Relaxed surfaces of NdVO4 (I41/amd)

Miller indices refer to the conventional cell with roughly a = 7.3 Å, c = 6.4 Å. A slab's termination, or an adsorbate's site, needn't be the most stable one. Unless it was free, the lattice is the bulk crystal's, which may come from another functional.

A (100) slab (6 Nd, 24 O and 6 V atoms), relaxed in PBEsol:
36
Lattice="6.3899 0 0 0 7.3383 0 0 0 25.4956" pbc="T T F"
O 0.331 1.835 7.823
O 6.059 5.504 7.823
O 4.458 0.519 8.972
V 5.586 1.835 9.035
O 4.458 3.15 8.972
O 1.932 4.188 8.972
V 0.804 5.504 9.035
O 1.932 6.819 8.972
Nd 2.349 1.835 9.144
Nd 4.041 5.504 9.144
O 0.254 1.835 10.413
O 6.135 5.504 10.413
O 2.886 1.835 11.429
O 3.504 5.504 11.429
O 5.057 0.513 12.748
Nd 0.77 1.835 12.748
V 3.979 1.835 12.748
O 5.057 3.156 12.748
O 1.333 4.183 12.748
V 2.411 5.504 12.748
Nd 5.62 5.504 12.748
O 1.333 6.825 12.748
O 2.886 1.835 14.067
O 3.504 5.504 14.067
O 0.254 1.835 15.082
O 6.135 5.504 15.082
Nd 2.349 1.835 16.352
Nd 4.041 5.504 16.352
O 4.458 0.519 16.523
V 5.586 1.835 16.46
O 4.458 3.15 16.523
O 1.932 4.188 16.523
V 0.804 5.504 16.46
O 1.932 6.819 16.523
O 0.331 1.835 17.673
O 6.059 5.504 17.673

A (101) slab (6 Nd, 24 O and 6 V atoms), relaxed in PBEsol:
36
Lattice="6.0937 0 0 -1.6751 5.8589 0 0 0 28.7722" pbc="T T F"
O 3.259 2.692 8.04
O -1.158 4.915 8.04
Nd 1.547 1.131 8.078
O 1.698 5.613 8.597
V 4.545 3.466 8.836
O -0.154 2.414 8.873
V 1.53 5.74 10.25
O 1.808 0.934 10.312
O 4.305 3.647 10.539
O 4.587 0.504 11.032
O 1.311 4.239 11.032
Nd 0.095 2.226 11.385
Nd 3.217 4.468 12.576
O 0.453 0.305 12.974
O 2.041 2.41 12.974
O 5.082 3.061 13.296
O 1.514 5.752 13.719
V 1.825 0.921 13.776
V 4.875 3.217 14.996
O 3.512 4.245 15.053
O 1.619 1.077 15.476
O 4.66 1.728 15.798
O 0.153 3.833 15.798
Nd 1.809 5.529 16.196
Nd 0.512 1.912 17.387
O 2.113 3.634 17.74
O 3.715 5.758 17.74
O 2.396 0.491 18.233
O 4.892 3.204 18.46
V 3.496 4.257 18.522
V 2.156 0.672 19.937
O 0.761 1.724 19.899
O 3.327 4.384 20.176
O 3.442 1.446 20.732
Nd 5.153 3.007 20.694
O 0.09 5.082 20.732

A (310) slab (10 Nd, 40 O and 10 V atoms), relaxed in PBEsol:
60
Lattice="6.3899 0 0 -3.1949 11.6028 0 0 0 28.4645" pbc="T T F"
O 3.655 7.268 7.797
O 1.238 8.63 8.506
V 2.441 7.529 8.942
O 2.92 3.621 8.987
Nd -0.757 7.45 9.116
O 1.366 6.191 9.32
O -1.2 5.247 9.659
V 4.038 4.026 10.139
O 3.529 0.14 10.153
Nd 0.894 4.063 10.238
O 3.5 8.001 10.261
O 5.155 2.759 10.5
O 1.275 1.772 10.793
V 2.394 0.552 11.294
O -0.287 8.247 11.253
Nd 5.549 0.6 11.397
O 2.981 4.456 11.443
O -1.94 10.899 11.664
O 1.866 9.95 12.096
O 0.333 4.796 12.398
V 0.802 8.685 12.507
Nd 3.989 8.709 12.465
O 3.446 1.017 12.591
O 1.9 7.444 12.932
O 4.55 6.462 13.23
O -0.318 1.333 13.557
V -0.768 5.209 13.649
Nd 2.441 5.225 13.654
O -0.286 9.108 13.748
O 4.537 3.962 14.068
O 1.853 3 14.396
O 3.481 9.456 14.716
Nd 3.949 1.737 14.811
V 0.768 1.752 14.816
O 0.318 5.629 14.907
O 1.84 0.5 15.234
O 1.295 11.12 15.532
O 2.944 5.945 15.873
Nd -0.794 9.856 16
V 2.393 9.879 15.957
O -0.333 2.166 16.067
O 1.329 8.615 16.368
O -1.255 7.665 16.801
O 3.409 2.506 17.022
Nd 0.841 6.362 17.068
V 3.996 6.41 17.17
O 3.481 10.318 17.211
O -1.275 5.19 17.672
O 1.235 4.203 17.964
Nd 5.496 2.899 18.226
O -0.305 10.563 18.204
V 2.352 2.936 18.325
O 2.861 6.822 18.311
O 1.2 1.714 18.805
O 5.024 0.77 19.144
Nd -2.438 11.114 19.349
O 3.47 3.341 19.477
V 0.754 11.035 19.522
O 1.957 9.935 19.958
O -0.46 11.297 20.667

A (110) slab (4 Nd, 16 O and 4 V atoms), relaxed in PBEsol:
24
Lattice="6.0937 0 0 -2.7434 5.4412 0 0 0 25.1683" pbc="T T F"
O -0.303 3.464 7.731
O 2.281 4.697 7.731
V 0.989 4.081 8.626
Nd -0.686 1.36 8.8
O 3.428 0.092 9.567
O 1.294 2.629 9.567
O 0.441 0.066 10.373
O 4.281 2.655 10.373
Nd 2.361 1.36 11.257
V -2.058 4.081 11.297
O 2.686 3.642 12.233
O -0.707 4.52 12.233
O 4.057 0.921 12.935
O 0.665 1.8 12.935
V -0.686 1.36 13.871
Nd 0.989 4.081 13.911
O -0.931 2.786 14.795
O 2.91 5.376 14.795
O 2.057 2.813 15.601
O -0.078 5.349 15.601
Nd -2.058 4.081 16.368
V 2.361 1.36 16.542
O 1.069 0.744 17.437
O 3.653 1.977 17.437
